Relaxed crystal structures

Hf2VCrC3 (Cm), relaxed in r2SCAN:
{"group": "Cm", "cell": {"a": 10.716, "b": 3.151, "c": 5.248, "beta": 108.49}, "sites": [["Hf", "2a", 0.39, 0, 0.165], ["Hf", "2a", 0.6139, 0, 0.8482], ["Cr", "2a", 0.1562, 0, 0.3435], ["V", "2a", 0.851, 0, 0.6643], ["C", "2a", 0.0031, 0, 0.005], ["C", "2a", 0.2478, 0, 0.7416], ["C", "2a", 0.7562, 0, 0.2669]]}

CrAl3C3 (P63/mmc), relaxed in r2SCAN:
{"group": "P6_3/mmc", "cell": {"a": 3.293, "c": 15.997}, "sites": [["Cr", "2a", 0, 0, 0], ["Al", "4f", "1/3", "2/3", 0.1238], ["Al", "2d", "1/3", "2/3", 0.75], ["C", "4f", "1/3", "2/3", 0.5812], ["C", "2c", "1/3", "2/3", 0.25]]}

Cr3C14Te6 (P-3), relaxed in r2SCAN:
{"group": "P-3", "cell": {"a": 6.487, "c": 11.161}, "sites": [["Cr", "1a", 0, 0, 0], ["Cr", "2d", "1/3", "2/3", -0.0002], ["Te", "6g", 0.3332, -0.0003, 0.1479], ["C", "6g", 0.1905, 0.2381, 0.4999], ["C", "6g", 0.4762, 0.0952, 0.5003], ["C", "2d", "1/3", "2/3", 0.4993]]}

Cr3C6Te4 (P-3m1), relaxed in r2SCAN:
{"group": "P-3m1", "cell": {"a": 4.204, "c": 16.666}, "sites": [["Cr", "1a", 0, 0, 0], ["Cr", "2c", 0, 0, 0.1908], ["Te", "2d", "1/3", "2/3", 0.0935], ["Te", "2d", "1/3", "2/3", 0.7302], ["C", "6h", 0.3333, 0, 0.5]]}

Cr2ZrC6Te4 (P-3m1), relaxed in r2SCAN:
{"group": "P-3m1", "cell": {"a": 4.197, "c": 17.086}, "sites": [["Zr", "1a", 0, 0, 0], ["Cr", "2c", 0, 0, 0.1979], ["Te", "2d", "1/3", "2/3", 0.1014], ["Te", "2d", "1/3", "2/3", 0.7246], ["C", "6h", 0.3333, 0, 0.5]]}

Cr3C6Sb2Te2 (P-3m1), relaxed in r2SCAN:
{"group": "P-3m1", "cell": {"a": 4.222, "c": 15.737}, "sites": [["Cr", "1a", 0, 0, 0], ["Cr", "2c", 0, 0, 0.1773], ["Sb", "2d", "1/3", "2/3", 0.0856], ["Te", "2d", "1/3", "2/3", 0.7414], ["C", "6h", 0.3333, 0, 0.5]]}

Cr3GeC6Te2 (P-6m2), relaxed in r2SCAN:
{"group": "P-6m2", "cell": {"a": 4.255, "c": 12.948}, "sites": [["Cr", "2g", 0, 0, 0.1106], ["Cr", "1c", "1/3", "2/3", 0], ["Ge", "1e", "2/3", "1/3", 0], ["Te", "2h", "1/3", "2/3", 0.209], ["C", "6m", 0.3334, 0, 0.5]]}

Cr2MnGeC6Te2 (P3m1), relaxed in r2SCAN:
{"group": "P3m1", "cell": {"a": 4.254, "c": 12.973}, "sites": [["Cr", "1a", 0, 0, 0], ["Cr", "1a", 0, 0, 0.2228], ["Mn", "1b", "1/3", "2/3", 0.0972], ["Ge", "1c", "2/3", "1/3", 0.1194], ["C", "6e", 0, 0.3334, 0.606], ["Te", "1b", "1/3", "2/3", 0.3173], ["Te", "1b", "1/3", "2/3", 0.8966]]}

Cr2FeC6Sb2Te2 (P-3m1), relaxed in r2SCAN:
{"group": "P-3m1", "cell": {"a": 4.212, "c": 15.727}, "sites": [["Fe", "1a", 0, 0, 0], ["Cr", "2c", 0, 0, 0.1791], ["Sb", "2d", "1/3", "2/3", 0.0829], ["Te", "2d", "1/3", "2/3", 0.7418], ["C", "6h", 0.3333, 0, 0.5]]}

Cr2C6SbTe2 (P-6m2), relaxed in SCAN:
{"group": "P-6m2", "cell": {"a": 4.219, "c": 12.765}, "sites": [["Cr", "2g", 0, 0, 0.1092], ["Sb", "1c", "1/3", "2/3", 0], ["Te", "2i", "2/3", "1/3", 0.2067], ["C", "6m", 0.3333, 0, 0.5]]}

Cr3SnC6SbTe2 (P3m1), relaxed in SCAN:
{"group": "P3m1", "cell": {"a": 4.218, "c": 15.47}, "sites": [["Cr", "1a", 0, 0, 0], ["Cr", "1a", 0, 0, 0.181], ["Cr", "1a", 0, 0, 0.8219], ["Sn", "1b", "1/3", "2/3", 0.0868], ["Sb", "1c", "2/3", "1/3", 0.9171], ["Te", "1c", "2/3", "1/3", 0.2561], ["Te", "1b", "1/3", "2/3", 0.7404], ["C", "6e", 0.3333, 0, 0.4974]]}

Cr3SnC6SbTe2 (P3m1), relaxed in r2SCAN:
{"group": "P3m1", "cell": {"a": 4.231, "c": 15.677}, "sites": [["Cr", "1a", 0, 0, 0], ["Cr", "1a", 0, 0, 0.1806], ["Cr", "1a", 0, 0, 0.8225], ["Sn", "1b", "1/3", "2/3", 0.0876], ["Sb", "1c", "2/3", "1/3", 0.9167], ["Te", "1c", "2/3", "1/3", 0.2555], ["Te", "1b", "1/3", "2/3", 0.741], ["C", "6e", 0.3333, 0, 0.4974]]}

Cr3SnC6SbTe2 (P21/m), relaxed in r2SCAN:
{"group": "P2_1/m", "cell": {"a": 7.338, "b": 4.23, "c": 15.657, "beta": 90.09}, "sites": [["Cr", "2e", 0.2388, 0.25, -0.0005], ["Cr", "2e", 0.2457, 0.25, 0.1783], ["Cr", "2e", 0.2434, 0.25, 0.8222], ["Sn", "2e", 0.5786, 0.25, 0.0824], ["Sb", "2e", 0.9126, 0.25, 0.9126], ["Te", "2e", 0.9131, 0.25, 0.2587], ["Te", "2e", 0.5768, 0.25, 0.7462], ["C", "4f", 0.25, 0.5833, 0.4998], ["C", "4f", 0.4167, 0.4167, 0.4999], ["C", "4f", 0.0833, 0.4167, 0.4999]]}
